Relaxed structures: ZnTe/Zn0.1875Mg0.8125Se0.5Te0.5 on ZnTe(001)

Each layer is strained to the substrate's lattice, and an alloy is one quasirandom cell.

Bulk Zn0.1875Mg0.8125Se0.5Te0.5, strained in its (001) plane (13 Mg, 8 Se, 8 Te and 3 Zn atoms), relaxed in r2SCAN+rVV10:
32
Lattice="8.6083 0 0 0 8.6083 0 0 0 12.3458" pbc="T T T"
Mg 4.182 4.3 0.615
Mg 4.299 8.607 0.747
Mg 0.147 4.419 0.765
Zn 0.038 8.523 0.839
Te 6.431 4.33 2.239
Se 2.133 8.56 2.194
Se 6.506 8.564 2.154
Se 2.208 4.342 2.268
Mg 2.127 2.124 3.597
Mg 6.489 1.999 3.712
Mg 2.264 6.483 3.732
Mg 6.375 6.601 3.834
Te 4.27 2.098 5.32
Se 4.276 6.508 5.329
Te 0.047 2.059 5.41
Te 0.061 6.551 5.419
Mg 4.276 4.417 6.823
Mg 0.004 4.299 7
Mg 4.142 8.496 6.969
Zn 0.123 0.01 7.068
Te 6.488 8.573 8.474
Se 2.115 0.02 8.563
Te 6.397 4.354 8.594
Te 2.194 4.264 8.654
Zn 2.21 2.017 10.046
Mg 6.319 2.119 10.169
Mg 2.126 6.6 10.171
Mg 6.479 6.511 10.3
Te 0.087 2.054 11.634
Se 4.179 2.091 11.581
Se 4.264 6.505 11.62
Se 0.045 6.553 11.695

A superlattice of the two layers (20 Mg, 12 Se, 36 Te and 28 Zn atoms), relaxed in r2SCAN:
96
Lattice="8.6083 0 0 0 8.6083 0 0 0 36.8007" pbc="T T T"
Zn 4.302 4.381 0.685
Zn 4.28 8.52 0.72
Zn 8.596 4.313 0.772
Zn 0.018 8.586 0.786
Te 2.168 4.322 2.255
Te 6.428 4.321 2.259
Te 2.167 8.585 2.29
Te 6.437 8.586 2.259
Zn 6.439 2.148 3.763
Zn 2.169 2.157 3.77
Zn 2.154 6.447 3.818
Zn 6.453 6.456 3.811
Te 4.306 2.146 5.317
Te 8.607 2.149 5.282
Te 4.306 6.448 5.339
Te 8.606 6.449 5.328
Zn 0.005 0.009 6.831
Zn 0.004 4.284 6.834
Zn 4.31 4.29 6.851
Zn 4.308 8.607 6.851
Te 2.153 0 8.371
Te 6.464 0 8.368
Te 2.153 4.297 8.366
Te 6.464 4.297 8.364
Zn 2.155 2.151 9.898
Zn 6.459 2.152 9.892
Zn 2.156 6.451 9.894
Zn 6.458 6.45 9.887
Te 0.001 2.153 11.412
Te 4.311 2.16 11.418
Te 0.001 6.445 11.412
Te 4.312 6.443 11.425
Zn 4.326 0.004 12.926
Zn 0.016 4.298 12.943
Zn 8.606 8.604 12.919
Zn 4.315 4.296 12.971
Te 2.157 0.007 14.424
Te 6.471 0.007 14.461
Te 2.148 4.295 14.49
Te 6.485 4.296 14.487
Zn 2.142 2.115 15.995
Zn 6.499 2.144 16.017
Zn 2.151 6.49 15.963
Zn 6.468 6.464 15.985
Te 4.31 2.134 17.491
Te 0.018 6.523 17.518
Te 4.3 6.474 17.475
Te 0.026 2.087 17.577
Mg 0.119 4.335 19.176
Mg 4.219 4.31 19.158
Zn 0.026 8.579 19.163
Mg 4.326 8.603 19.218
Se 2.106 8.581 20.575
Se 6.542 8.57 20.583
Se 2.171 4.337 20.697
Te 6.471 4.348 20.741
Mg 2.13 2.118 22.014
Mg 6.508 1.984 22.149
Mg 2.228 6.499 22.126
Mg 6.407 6.635 22.291
Te 4.274 2.105 23.728
Se 4.26 6.518 23.716
Te 0.061 2.063 23.836
Te 0.076 6.561 23.862
Mg 4.283 4.429 25.224
Mg 0.009 4.298 25.42
Mg 4.163 8.499 25.361
Zn 0.134 0.024 25.5
Te 6.488 8.57 26.883
Se 2.138 0.036 26.96
Te 6.395 4.356 27
Te 2.202 4.285 27.056
Zn 2.208 2.031 28.441
Mg 6.324 2.114 28.567
Mg 2.124 6.627 28.562
Mg 6.468 6.51 28.708
Te 0.086 2.059 30.034
Se 4.176 2.08 29.966
Se 4.247 6.518 30.009
Se 0.043 6.564 30.084
Mg 4.138 4.294 31.307
Mg 0.137 4.431 31.497
Mg 4.266 8.607 31.495
Zn 0.028 8.526 31.591
Te 6.387 4.327 32.901
Se 6.478 8.558 32.886
Se 2.202 4.346 32.986
Se 2.122 8.557 32.959
Mg 2.136 2.14 34.32
Mg 6.466 2.021 34.391
Mg 2.274 6.461 34.477
Mg 6.319 6.562 34.526
Te 0.015 2.139 36.078
Te 4.282 2.125 36.056
Te 0.005 6.457 36.051
Se 4.283 6.473 36.094
